Relaxed structures: P2/c ScNbO4(010) on P-31m BaSb2O6(10-11)

3 cells of ScNbO4(010) on 2 of BaSb2O6(10-11), with [001] along [1-210]; the film is strained by +4.8% and +1.6% in the plane and −2.6% along its normal. The learned potential PET-MAD placed the film on the substrate, for up to three pairs of terminations. DFT then relaxed up to 6 Å on each side of the interface, with the rest of the substrate held and the rest of the film rigid, and the same atoms of each slab alone.

The interface (12 Ba, 24 Nb, 168 O, 24 Sb and 24 Sc atoms), relaxed in r2SCAN+rVV10:
252
Lattice="5.3134 0 0 0 14.7421 0 0 0 56" pbc="T T F"
O 0.386 1.651 6.858
O 1.589 4.401 6.895
O 3.043 9.022 6.858
O 4.246 11.772 6.895
Sb 0.043 3.341 7.57
O 4.321 5.062 7.603
Sb 2.7 10.712 7.57
O 1.664 12.433 7.603
Ba 2.535 0.346 7.89
Ba 5.192 7.717 7.89
O 3.631 2.744 8.405
O 0.975 10.115 8.405
Sb 2.652 4.484 8.556
Sb 5.309 11.855 8.556
O 2.048 6.346 9.01
O 4.705 13.717 9.01
O 1.058 3.458 9.241
O 3.714 10.829 9.241
O 1.651 0.095 10.405
O 3.307 4.647 10.443
O 4.308 7.466 10.405
O 0.65 12.018 10.443
Sb 2.656 6.458 10.926
Sb 5.312 13.829 10.926
O 4.298 0.771 11.262
O 1.642 8.143 11.262
Ba 5.271 3.263 11.607
Ba 2.615 10.634 11.607
O 1.021 5.729 11.828
O 3.678 13.1 11.828
Sb 2.657 0.045 12.143
Sb 0 7.416 12.143
O 2.042 1.878 12.642
O 4.699 9.249 12.642
O 3.678 6.394 12.66
O 1.021 13.765 12.66
O 3.271 0.127 14.041
O 4.292 2.982 14.023
O 0.615 7.498 14.041
O 1.636 10.353 14.023
Sb 2.657 1.96 14.54
Sb 0 9.331 14.54
O 1.636 3.647 14.855
O 4.292 11.018 14.855
Ba 2.657 6.124 15.139
Ba 0 13.495 15.139
O 1.021 1.231 15.423
O 3.678 8.602 15.423
Sb 0 2.917 15.738
Sb 2.657 10.289 15.738
O 4.699 4.751 16.237
O 2.042 12.122 16.237
O 3.678 1.896 16.254
O 1.021 9.267 16.254
O 0.615 3 17.636
O 1.636 5.854 17.618
O 3.271 10.371 17.636
O 4.292 13.226 17.618
Sb 0 4.833 18.134
Sb 2.657 12.204 18.134
O 4.292 6.519 18.45
O 1.636 13.89 18.45
Ba 2.657 1.626 18.734
Ba 0 8.997 18.734
O 3.678 4.104 19.017
O 1.021 11.475 19.017
Sb 2.657 5.79 19.333
Sb 0 13.161 19.333
O 4.699 0.252 19.831
O 1.021 4.768 19.849
O 2.042 7.623 19.831
O 3.678 12.139 19.849
O 1.636 1.356 21.213
O 3.271 5.872 21.231
O 4.292 8.727 21.213
O 0.615 13.243 21.231
Sb 0 0.334 21.729
Sb 2.657 7.705 21.729
O 4.292 2.023 22.021
O 1.653 9.392 22.036
Ba 5.229 4.533 22.379
Ba 2.688 11.867 22.365
O 1.032 6.985 22.621
O 3.691 14.384 22.689
Sb 2.646 1.342 22.915
Sb 0.015 8.674 22.921
O 2.059 3.224 23.267
O 1.019 0.307 23.448
O 3.697 7.647 23.436
O 4.805 10.504 23.438
O 3.178 1.559 24.818
O 0.665 8.7 24.831
O 3.99 4.607 24.858
O 1.711 11.564 24.865
Sb 2.413 3.369 25.215
Sb 0.093 10.525 25.365
O 1.313 4.989 25.463
O 4.447 12.233 25.623
O 0.686 2.57 25.828
Ba 2.644 7.284 25.826
Ba 5.029 14.737 25.849
O 3.698 9.848 26.069
Sb 5.066 4.222 26.502
Sb 2.796 11.611 26.537
O 3.297 3.437 26.98
O 2.403 13.473 26.953
O 1.202 10.485 27.123
O 0.068 5.815 27.612
O 2.923 6.061 28.235
O 3.726 1.022 28.278
O 0.321 3.405 28.278
O 5.13 8.347 28.343
O 3.654 11.31 28.313
O 0.151 13.592 28.395
Sc 2.039 14.53 28.672
Sc 1.621 4.792 29.096
Nb 4.337 6.894 29.149
Sc 1.276 9.497 29.064
Nb 4.602 2.149 29.389
Nb 4.689 12.363 29.495
O 2.771 8.271 29.686
O 0.945 1.252 29.759
O 3.043 3.436 29.827
O 0.928 11.27 29.927
O 3.019 13.43 29.95
O 0.575 6.152 30.166
O 0.58 3.619 30.967
O 3.494 6.278 30.971
O 0.562 8.727 30.986
O 3.772 1.423 31.082
O 3.678 11.307 31.108
O 0.434 13.414 31.115
Nb 2.152 2.618 31.486
Nb 2.048 7.573 31.479
Nb 2.097 12.427 31.544
Sc 4.891 5.139 32.105
Sc 4.81 9.996 32.234
Sc 4.848 0.121 32.263
O 1.319 1.253 32.548
O 3.009 8.786 32.538
O 3.002 3.871 32.558
O 1.282 6.24 32.638
O 1.289 11.096 32.63
O 2.974 13.682 32.622
O 3.986 1.286 33.859
O 0.339 3.892 33.86
O 3.986 6.2 33.859
O 0.339 8.806 33.86
O 3.986 11.114 33.859
O 0.339 13.721 33.86
Sc 2.16 0.135 34.202
Sc 2.16 5.049 34.202
Sc 2.16 9.963 34.202
Nb 4.817 2.59 34.958
Nb 4.817 7.504 34.958
Nb 4.817 12.418 34.958
O 1.151 1.535 35.368
O 3.176 3.647 35.366
O 1.151 6.449 35.368
O 3.176 8.561 35.366
O 1.151 11.363 35.368
O 3.176 13.475 35.366
O 3.807 1.535 36.577
O 0.52 3.648 36.578
O 3.807 6.449 36.577
O 0.52 8.562 36.578
O 3.807 11.363 36.577
O 0.52 13.476 36.578
Nb 2.16 2.59 36.987
Nb 2.16 7.504 36.987
Nb 2.16 12.418 36.987
Sc 4.817 0.133 37.743
Sc 4.817 5.047 37.743
Sc 4.817 9.961 37.743
O 1.329 1.286 38.086
O 2.996 3.893 38.084
O 1.329 6.2 38.086
O 2.996 8.807 38.084
O 1.329 11.114 38.086
O 2.996 13.722 38.084
O 3.986 1.286 39.386
O 0.339 3.892 39.388
O 3.986 6.2 39.386
O 0.339 8.806 39.388
O 3.986 11.114 39.386
O 0.339 13.721 39.388
Sc 2.16 0.135 39.73
Sc 2.16 5.049 39.73
Sc 2.16 9.963 39.73
Nb 4.817 2.59 40.486
Nb 4.817 7.504 40.486
Nb 4.817 12.418 40.486
O 1.151 1.535 40.895
O 3.176 3.647 40.893
O 1.151 6.449 40.895
O 3.176 8.561 40.893
O 1.151 11.363 40.895
O 3.176 13.475 40.893
O 3.807 1.535 42.105
O 0.52 3.648 42.105
O 3.807 6.449 42.105
O 0.52 8.562 42.105
O 3.807 11.363 42.105
O 0.52 13.476 42.105
Nb 2.16 2.59 42.514
Nb 2.16 7.504 42.514
Nb 2.16 12.418 42.514
Sc 4.817 0.133 43.27
Sc 4.817 5.047 43.27
Sc 4.817 9.961 43.27
O 1.329 1.286 43.613
O 2.996 3.893 43.611
O 1.329 6.2 43.613
O 2.996 8.807 43.611
O 1.329 11.114 43.613
O 2.996 13.722 43.611
O 3.974 1.292 44.888
O 0.348 3.888 44.89
O 3.974 6.205 44.888
O 0.348 8.802 44.89
O 3.974 11.12 44.888
O 0.348 13.716 44.89
Sc 2.16 0.135 45.266
Sc 2.16 5.049 45.266
Sc 2.16 9.963 45.266
Nb 4.817 2.59 45.968
Nb 4.817 7.504 45.968
Nb 4.817 12.418 45.968
O 1.105 1.517 46.421
O 3.214 3.657 46.417
O 1.105 6.431 46.421
O 3.214 8.571 46.417
O 1.105 11.345 46.421
O 3.214 13.485 46.417
O 3.763 1.485 47.61
O 0.557 3.689 47.613
O 3.763 6.399 47.61
O 0.557 8.603 47.613
O 3.763 11.313 47.61
O 0.557 13.517 47.613
Nb 2.161 2.587 48.123
Nb 2.161 7.501 48.123
Nb 2.161 12.415 48.123
Sc 4.818 0.133 48.554
Sc 4.818 5.047 48.554
Sc 4.818 9.961 48.554
O 1.136 1.412 49.136
O 3.19 3.76 49.133
O 1.136 6.326 49.136
O 3.19 8.674 49.133
O 1.136 11.24 49.136
O 3.19 13.588 49.133

The strained slab of P2/c ScNbO4(010) alone (24 Nb, 96 O and 24 Sc atoms), relaxed in r2SCAN+rVV10:
144
Lattice="5.3134 0 0 0 14.7421 0 0 0 34.56" pbc="T T F"
O 5.099 8.129 6.811
O 3.604 1.22 6.935
O 0.173 3.603 6.918
O 3.055 5.852 6.911
O 0.756 13.666 6.915
O 4.879 10.972 7.006
Sc 0.914 9.558 7.7
Sc 1.527 4.742 7.831
Nb 4.064 7.027 7.845
Sc 2.13 0.053 7.853
Nb 4.568 2.368 7.954
Nb 5.159 12.486 7.993
O 2.588 8.314 8.287
O 3.45 13.395 8.428
O 3.013 3.508 8.505
O 0.875 1.447 8.596
O 1.462 11.348 8.574
O 0.365 6.166 8.683
O 0.387 8.768 9.545
O 0.589 3.736 9.634
O 0.855 13.587 9.586
O 3.6 1.377 9.658
O 3.35 6.373 9.699
O 4.044 11.39 9.726
Nb 1.938 7.644 10.131
Nb 2.396 12.321 10.09
Nb 2.116 2.62 10.175
Sc 4.822 5.169 10.71
Sc 4.876 0.116 10.785
Sc 4.869 10.038 10.921
O 2.959 8.841 11.134
O 1.286 1.302 11.249
O 3.016 3.916 11.197
O 1.19 6.308 11.248
O 1.405 11.14 11.224
O 3.103 13.728 11.19
O 4.007 1.31 12.469
O 0.36 3.917 12.47
O 4.007 6.224 12.469
O 0.36 8.831 12.47
O 4.007 11.138 12.469
O 0.36 13.745 12.47
Sc 2.181 0.159 12.812
Sc 2.181 5.073 12.812
Sc 2.181 9.987 12.812
Nb 4.838 2.615 13.568
Nb 4.838 7.529 13.568
Nb 4.838 12.443 13.568
O 1.172 1.559 13.978
O 3.198 3.671 13.976
O 1.172 6.473 13.978
O 3.198 8.585 13.976
O 1.172 11.387 13.978
O 3.198 13.499 13.976
O 3.828 1.559 15.187
O 0.541 3.672 15.188
O 3.828 6.473 15.187
O 0.541 8.586 15.188
O 3.828 11.387 15.187
O 0.541 13.5 15.188
Nb 2.182 2.614 15.597
Nb 2.182 7.528 15.597
Nb 2.182 12.442 15.597
Sc 4.838 0.158 16.352
Sc 4.838 5.072 16.352
Sc 4.838 9.986 16.352
O 1.35 1.31 16.695
O 3.017 3.918 16.694
O 1.35 6.224 16.695
O 3.017 8.832 16.694
O 1.35 11.138 16.695
O 3.017 13.746 16.694
O 4.007 1.31 17.996
O 0.36 3.917 17.997
O 4.007 6.224 17.996
O 0.36 8.831 17.997
O 4.007 11.138 17.996
O 0.36 13.745 17.997
Sc 2.181 0.159 18.339
Sc 2.181 5.073 18.339
Sc 2.181 9.987 18.339
Nb 4.838 2.615 19.095
Nb 4.838 7.529 19.095
Nb 4.838 12.443 19.095
O 1.172 1.559 19.505
O 3.198 3.671 19.503
O 1.172 6.473 19.505
O 3.198 8.585 19.503
O 1.172 11.387 19.505
O 3.198 13.499 19.503
O 3.828 1.559 20.714
O 0.541 3.672 20.715
O 3.828 6.473 20.714
O 0.541 8.586 20.715
O 3.828 11.387 20.714
O 0.541 13.5 20.715
Nb 2.182 2.614 21.124
Nb 2.182 7.528 21.124
Nb 2.182 12.442 21.124
Sc 4.838 0.158 21.88
Sc 4.838 5.072 21.88
Sc 4.838 9.986 21.88
O 1.35 1.31 22.223
O 3.017 3.918 22.221
O 1.35 6.224 22.223
O 3.017 8.832 22.221
O 1.35 11.138 22.223
O 3.017 13.746 22.221
O 3.995 1.316 23.498
O 0.369 3.912 23.5
O 3.995 6.23 23.498
O 0.369 8.826 23.5
O 3.995 11.144 23.498
O 0.369 13.74 23.5
Sc 2.181 0.159 23.876
Sc 2.181 5.073 23.876
Sc 2.181 9.987 23.876
Nb 4.838 2.614 24.578
Nb 4.838 7.528 24.578
Nb 4.838 12.442 24.578
O 1.126 1.541 25.03
O 3.236 3.682 25.027
O 1.126 6.455 25.03
O 3.236 8.596 25.027
O 1.126 11.369 25.03
O 3.236 13.51 25.027
O 3.784 1.51 26.22
O 0.578 3.714 26.223
O 3.784 6.424 26.22
O 0.578 8.628 26.223
O 3.784 11.338 26.22
O 0.578 13.542 26.223
Nb 2.182 2.611 26.733
Nb 2.182 7.525 26.733
Nb 2.182 12.439 26.733
Sc 4.839 0.157 27.163
Sc 4.839 5.071 27.163
Sc 4.839 9.985 27.163
O 1.157 1.437 27.746
O 3.211 3.784 27.743
O 1.157 6.351 27.746
O 3.211 8.698 27.743
O 1.157 11.265 27.746
O 3.211 13.612 27.743
